Relaxed surfaces of MgSnO3 (R3c)

Miller indices refer to the conventional cell with roughly a = 5.2 Å, c = 13.8 Å. A slab's termination, or an adsorbate's site, needn't be the most stable one. Unless it was free, the lattice is the bulk crystal's, which may come from another functional.

A (11-20) slab (8 Mg, 24 O and 8 Sn atoms), relaxed in r2SCAN:
40
Lattice="5.572 0 0 0.6476 7.6202 0 0 0 24.2668" pbc="T T F"
O 1.255 0.869 7.166
O 5.203 3.546 7.511
O 3.8 5.811 7.457
Mg 3.258 3.934 8.137
Mg 3.331 7.609 8.117
Sn 5.479 1.692 8.236
Sn 5.541 5.444 8.315
O 3.425 1.983 8.859
O 5.517 7.376 8.96
O 1.677 4.74 9.164
O 4.456 4.657 9.899
O 0.665 2.025 10.079
O 2.746 7.346 10.068
Mg 0.107 0.084 10.83
Sn 2.617 1.645 10.759
Sn 2.87 5.474 10.826
Mg 0.435 3.839 10.889
O 2.441 3.528 11.538
O 0.945 5.819 11.614
O 4.156 0.916 11.851
O 1.37 0.916 12.416
O 5.227 3.528 12.729
O 3.731 5.819 12.653
Mg 2.894 0.084 13.437
Mg 3.221 3.839 13.378
Sn 5.656 5.474 13.441
Sn 5.403 1.645 13.507
O 3.451 2.025 14.188
O 5.532 7.346 14.199
O 1.67 4.657 14.368
O 4.463 4.74 15.103
O 2.731 7.376 15.307
O 0.639 1.983 15.408
Sn 2.693 1.692 16.03
Sn 2.755 5.444 15.952
Mg 0.472 3.934 16.129
Mg 6.117 7.609 16.15
O 2.417 3.546 16.756
O 1.014 5.811 16.81
O 4.041 0.869 17.101

A (01-12) slab (6 Mg, 18 O and 6 Sn atoms), relaxed in r2SCAN with the first 10 atoms held:
30
Lattice="5.2382 0 0 0 5.572 0 0 0 24.2306" pbc="T T F"
O 0.766 2.428 10.97
O 1.853 5.214 10.97
Mg 0 0.415 11.307
Mg 2.619 3.201 11.307
O 3.664 1.668 12.146
O 4.194 4.454 12.146
Sn 2.619 0.094 12.9
Sn 0 2.88 12.9
O 0.808 0.948 13.26
O 1.811 3.734 13.26
O 4.4 1.97 7.251
O 3.457 4.756 7.251
Mg 5.158 0.104 7.552
Mg 2.7 2.89 7.552
O 1.571 1.311 8.275
O 1.048 4.097 8.275
Sn 5.214 2.531 9.032
Sn 2.644 5.317 9.032
O 4.434 0.591 9.535
O 3.423 3.377 9.535
O 4.45 2.733 14.807
O 3.408 5.519 14.807
Mg 0.037 0.72 15.103
Mg 2.582 3.506 15.103
O 1.567 1.989 16.09
O 1.052 4.775 16.09
Sn 2.72 0.391 16.684
Sn 5.137 3.177 16.684
O 4.412 1.339 17.183
O 3.445 4.125 17.183

A (10-14) slab (8 Mg, 24 O and 8 Sn atoms), relaxed in r2SCAN with the first 18 atoms held:
40
Lattice="5.2382 0 0 0 7.6477 0 0 0 25.4241" pbc="T T F"
O 4.43 2.53 10.748
O 0.808 6.354 10.748
Mg 0 0.539 11.113
Mg 0 4.362 11.113
Sn 2.619 2.098 11.568
Sn 2.619 5.922 11.568
O 3.385 0.137 11.855
O 1.853 3.961 11.855
O 1.045 1.244 12.712
O 4.194 5.068 12.712
O 3.427 2.294 13.524
O 1.811 6.118 13.524
Mg 2.619 0.303 13.89
Mg 2.619 4.126 13.89
Sn 0 1.863 14.344
Sn 0 5.686 14.344
O 0.766 3.725 14.631
O 4.472 7.549 14.631
O 4.273 5.461 7.231
O 3.379 2.627 7.954
O 1.887 6.627 8.054
Mg 2.754 4.689 8.18
Mg 2.71 0.69 8.412
Sn 0.097 6.143 8.69
Sn 5.114 2.413 8.842
O 4.575 0.407 9.023
O 0.892 4.118 9.013
O 1.564 1.493 9.923
O 3.716 5.276 10
O 1.569 1.047 15.478
O 3.712 4.787 15.524
O 4.375 2.083 16.423
O 0.732 5.87 16.389
Mg 0.149 3.811 16.594
Mg 0.038 0.141 16.794
Sn 2.599 5.548 16.998
Sn 2.557 1.602 17.198
O 3.474 7.245 17.435
O 1.983 3.674 17.508
O 1.109 0.928 18.244

A (11-26) slab (12 Mg, 36 O and 12 Sn atoms), relaxed in r2SCAN with the first 20 atoms held:
60
Lattice="7.6477 0 0 -3.5879 8.3333 0 0 0 23.769" pbc="T T F"
O 5.304 0.786 10.65
O 4.197 3.278 10.678
Mg 0.774 5.273 10.76
Mg 4.598 5.273 10.76
O 2.766 6.156 10.836
O 0.373 1.834 11.188
Sn 2.334 2.651 11.204
Sn 6.158 2.651 11.204
O -2.108 7.149 11.346
O -1.058 4.632 11.374
O 1.716 4.18 12.395
O 0.609 6.672 12.423
Mg 0.774 0.333 12.505
Mg 4.598 0.333 12.505
O 2.766 1.217 12.581
O 4.433 5.228 12.933
Sn -1.254 6.046 12.949
Sn 2.57 6.046 12.949
O 5.54 2.21 13.091
O 3.002 8.026 13.119
O 0.042 4.912 7.108
O 1.417 2.407 7.168
Mg 0.464 6.898 7.317
Mg 4.345 6.93 7.447
O -1.421 7.447 7.369
O 4.204 3.491 7.51
O 2.537 6.057 7.524
Sn 2.112 4.106 7.664
O 5.034 0.203 7.886
Sn -1.614 4.247 7.904
Mg 4.352 1.816 8.786
Mg 0.623 1.848 8.887
O -3.498 8.206 8.95
O 5.19 5.696 8.96
O 6.416 2.712 9.083
Sn -1.472 7.588 9.424
O 0.358 6.679 9.476
Sn 2.263 7.624 9.466
O 2.548 1.229 9.631
O 1.538 3.801 9.621
Mg 4.875 3.644 14.149
Mg 0.932 3.663 14.083
O 0.573 1.738 14.175
O -1.899 7.509 14.17
O -0.843 4.586 14.304
O 4.429 0.343 14.674
Sn 2.522 1.069 14.736
Sn 6.41 1.032 14.803
O 3.027 3.117 14.799
O 1.849 5.616 14.851
O 5.845 2.734 15.902
Mg 1.067 7.218 15.968
O 3.066 7.888 16.132
Sn 2.757 4.456 16.239
Mg -2.545 7.316 16.252
Sn -0.941 4.473 16.364
O 2.075 0.623 16.547
O 4.562 5.187 16.481
O -0.614 6.343 16.726
O 0.983 3.829 16.776

A (01-15) slab (10 Mg, 30 O and 10 Sn atoms), relaxed in r2SCAN with the first 18 atoms held:
50
Lattice="5.2382 0 0 2.6191 8.8919 0 0 0 26.0164" pbc="T T F"
Mg 2.619 6.269 11.136
Sn 2.619 2.779 11.244
O 3.664 4.525 11.237
O 7.091 8.232 11.694
O 6.047 3.396 11.935
Mg 5.238 8.787 12.33
Sn 5.238 5.296 12.437
O 4.194 7.042 12.431
O 3.385 1.858 12.887
O 1.811 5.914 13.129
Mg 5.238 2.412 13.523
O 1.045 0.667 13.624
Sn 2.619 7.814 13.631
O 4.472 4.375 14.081
O 6.047 8.431 14.323
Mg 2.619 4.929 14.717
Sn 2.619 1.439 14.825
O 1.574 3.185 14.818
O 2.844 2.581 6.897
O 6.876 5.98 7.537
Mg 2.465 7.767 7.739
Sn 2.589 4.236 7.78
O 0.691 0.542 8.161
O 4.437 4.823 8.337
Mg 2.481 1.337 8.442
O 6.078 8.359 8.669
Sn 5.236 6.576 8.93
O 1.792 3.278 9.36
O 3.378 7.168 9.507
O 4.135 2.023 9.967
Mg 5.199 3.73 9.965
Sn 5.262 0.34 10.063
O 6.033 5.709 10.506
O 1.806 0.896 10.781
O 3.341 6.873 15.28
O 4.408 2.03 15.499
Mg 5.177 7.339 15.804
O 6.295 5.719 16.02
Sn 5.277 3.956 16.078
O 1.832 0.475 16.424
O 3.453 4.513 16.686
Mg 5.239 1.208 17.089
Sn 2.637 6.362 17.375
O 7.049 8.281 17.398
O 5.994 2.924 17.607
O 4.496 7.164 17.92
Sn 2.71 0.003 18.209
Mg 2.471 3.54 18.326
O 3.386 1.722 18.69
O 2.159 5.366 18.934

A (11-23) slab (10 Mg, 30 O and 10 Sn atoms), relaxed in r2SCAN with the first 14 atoms held:
50
Lattice="5.572 0 0 2.4622 8.7324 0 0 0 25.4572" pbc="T T F"
O 2.428 2.483 10.803
Mg 5.987 3.025 11.441
Sn 2.556 8.706 11.731
O 3.734 0.544 12.408
Mg 3.201 5.382 12.583
O 5.214 6.218 12.614
O 4.454 3.599 12.651
O 0.948 1.446 12.845
Sn 2.88 2.33 12.874
O 1.668 4.076 12.882
O 2.428 7.196 13.089
Mg 5.987 7.738 13.726
Sn 5.666 4.687 14.017
O 3.734 5.257 14.694
Sn 4.899 8.181 7.32
O 2.999 8.636 7.801
O 1.249 2.883 8.006
Mg 5.743 4.699 8.097
O 2.002 5.478 8.099
O 4.218 3.416 8.233
O 3.483 0.75 8.356
Sn 5.302 1.693 8.405
O 4.83 6.504 8.428
Mg 2.776 6.955 9.128
Sn 2.572 3.926 9.298
O 6.173 4.551 10.139
Mg 3.186 0.652 10.38
O 5.193 1.507 10.383
O 6.879 7.609 10.372
O 3.421 5.425 10.519
O 4.101 8.083 10.544
Sn 5.314 6.319 10.604
Mg 0.803 1.33 14.835
O 2.753 2.224 14.939
O 4.466 8.338 14.957
O 4.813 0.084 15.114
O 6.527 6.154 15.108
Sn 2.885 7.045 15.141
O 5.576 3.115 15.272
Mg 3.44 3.889 16.23
Sn 3.314 0.71 16.324
O 1.322 1.245 17.14
O 2.684 6.911 17.122
Mg 6.407 6.121 17.186
Sn 5.939 3.035 17.273
O 4.135 2.167 17.435
O 1.877 4.279 17.41
O 4.915 4.782 17.449
O 5.628 7.93 17.651
Mg 3.766 8.19 17.924
